Relaxed structures from a DFT study of an interstitial O2 molecule in amorphous In-Ga-Zn oxide (In:Ga:Zn = 1:3:2)

They can include metastable forms and reference structures, such as a clean host or a free molecule. Learned potentials proposed many of the starting structures, and made any amorphous part.

A periodic cell (Ga36In12O98Zn24, charge -2), relaxed in HSE06:
170
Lattice="12.7676 0 0 0 12.7676 0 0 0 12.7676" pbc="T T T"
Ga 2.426 5.819 0.029
In 3.134 2.238 0.068
O 8.763 6.577 0.193
O 3.609 4.363 0.335
O 11.26 0.307 0.387
Ga 7.178 7.443 0.517
O 3.571 0.104 0.591
Ga 8.793 3.864 0.602
O 5.707 6.303 0.612
In 12.238 4.559 0.651
O 4.27 9.047 0.741
O 7.195 9.351 0.905
Zn 9.43 0.237 1.006
O 0.494 8.436 1.048
Ga 12.52 1.447 1.102
Ga 2.363 9.101 1.11
Ga 11.764 9.464 1.144
Ga 8.813 10.184 1.147
O 6.349 0.893 1.175
O 8.885 2.058 1.306
Zn 1.954 12.085 1.322
O 6.79 3.872 1.429
O 10.043 8.852 1.418
O 2.55 7.237 1.494
O 1.31 5.16 1.623
O 11.669 6.277 1.686
Ga 4.981 12.67 1.789
Zn 4.409 7.027 1.943
Zn 5.558 9.715 1.94
Ga 7.21 2.188 2.064
O 2.534 2.571 2.055
O 11.945 2.93 2.082
In 9.659 6.673 2.171
Ga 0.625 6.898 2.158
O 9.414 4.498 2.321
O 0.745 0.388 2.412
O 2.235 10.486 2.365
Ga 2.706 4.305 2.524
O 7.522 7.009 2.452
O 8.959 11.5 2.472
Zn 6.351 5.27 2.67
O 11.901 10.298 2.784
O 4.248 5.27 3.029
O 5.634 11.315 2.982
O 4.186 0.658 3.271
Ga 10.613 3.439 3.258
O 5.222 8.295 3.317
Zn 2.158 1.424 3.607
In 0.771 11.325 3.702
Zn 10.395 11.33 3.792
O 7.05 2.044 3.88
O 0.321 7.626 3.858
Zn 11.384 8.545 3.935
Zn 7.444 11.181 3.868
Ga 6.857 7.671 4.099
O 1.863 4.725 4.178
O 9.988 7.204 4.168
O 10.122 1.916 4.251
O 7.737 9.288 4.438
Ga 4.198 12.008 4.505
O 11.471 4.382 4.62
O 6.542 5.839 4.559
Zn 5.266 1.775 4.716
Zn 3.461 5.771 4.746
O 11.906 12.196 4.776
O 2.278 12.407 4.806
Ga 8.457 1.46 4.889
O 2.99 7.643 4.901
Ga 4.404 8.757 4.941
Ga 0.468 3.962 5.021
O 8.582 12.326 5.007
O 0.722 2.108 5.16
O 3.503 2.44 5.178
O 10.674 9.888 5.164
Ga 1.298 8.173 5.302
O 3.825 10.398 5.339
Zn 10.054 5.677 5.494
O 0.985 10.012 5.512
In 11.634 1.257 5.63
O 5.527 12.756 5.596
O 8.651 4.278 5.805
O 5.813 8.066 5.881
In 9.098 8.858 5.941
Ga 6.936 4.802 6.002
Zn 2.356 1.235 6.411
O 5.796 3.337 6.368
Ga 2.331 11.092 6.533
Ga 3.92 3.487 6.647
O 3.467 5.28 6.647
In 11.917 10.943 6.571
O 8.417 1.603 6.731
O 0.619 4.505 6.81
O 9.431 7.093 6.809
O 1.001 7.38 6.926
Ga 8.759 12.254 6.887
O 3.351 12.49 7.23
O 10.58 12.556 7.189
Zn 9.401 3.307 7.343
O 11.306 2.323 7.365
Ga 1.828 5.796 7.377
O 0.797 12.132 7.375
Ga 5.216 12.387 7.432
O 8.843 10.327 7.452
O 6.552 5.722 7.613
Ga 5.845 7.422 7.566
Zn 6.748 2.067 7.666
O 10.599 4.854 7.78
O 7.206 12.215 7.843
O 2.934 2.591 7.89
O 11.708 9.435 7.936
Ga 12.126 3.864 7.976
O 2.392 9.877 8.029
O 5.291 10.549 7.986
Zn 0.733 8.811 8.354
Ga 7.13 10.4 8.384
O 4.306 7.622 8.533
O 7.043 8.477 8.5
O 5.385 1.127 8.569
In 10.147 6.713 8.653
Zn 10.97 0.888 8.839
Ga 4.009 9.462 8.786
O 7.682 3.35 8.906
Zn 10.289 10.047 9.082
O 1.869 5.757 9.185
Ga 1.265 12.221 9.171
Ga 6.972 5.021 9.308
In 3.784 1.793 9.637
O 12.628 3.659 9.695
Zn 3.753 6.102 9.771
O 12.756 0.774 9.895
O 8.334 6.147 9.892
O 9.629 8.413 9.899
O 10.001 2.198 9.985
O 10.272 11.864 10.01
O 2.876 12.629 10.01
Ga 7.855 8.009 10.087
O 0.377 10.897 10.059
O 11.367 6.13 10.239
O 0.683 8.095 10.181
O 7.628 10.523 10.194
O 5.411 5.035 10.254
Ga 0.477 6.258 10.349
Ga 8.269 2.458 10.467
O 4.374 9.739 10.559
Ga 0.675 2.327 10.755
Ga 8.622 11.929 10.84
O 7.724 0.761 10.896
O 2.425 2.718 10.889
Zn 11.049 3.521 10.869
Ga 0.612 9.52 11.281
In 11.892 12.08 11.434
Zn 9.886 6.202 11.506
O 3.312 6.768 11.505
O 6.65 8.106 11.472
O 4.934 2.235 11.622
In 3.52 11.415 11.592
Zn 6.366 10.095 11.652
O 7.714 3.652 11.772
Zn 4.502 8.171 11.774
Zn 6.115 0.728 11.969
O 0.773 5.586 11.988
O 2.112 9.971 12.232
O 11.868 10.11 12.211
O 5.506 11.66 12.246
O 12.44 2.825 12.252
In 5.604 4.356 12.282
O 1.171 12.377 12.318
O 10.296 4.439 12.383
O 1.156 1.035 12.508
O 8.916 11.491 12.6
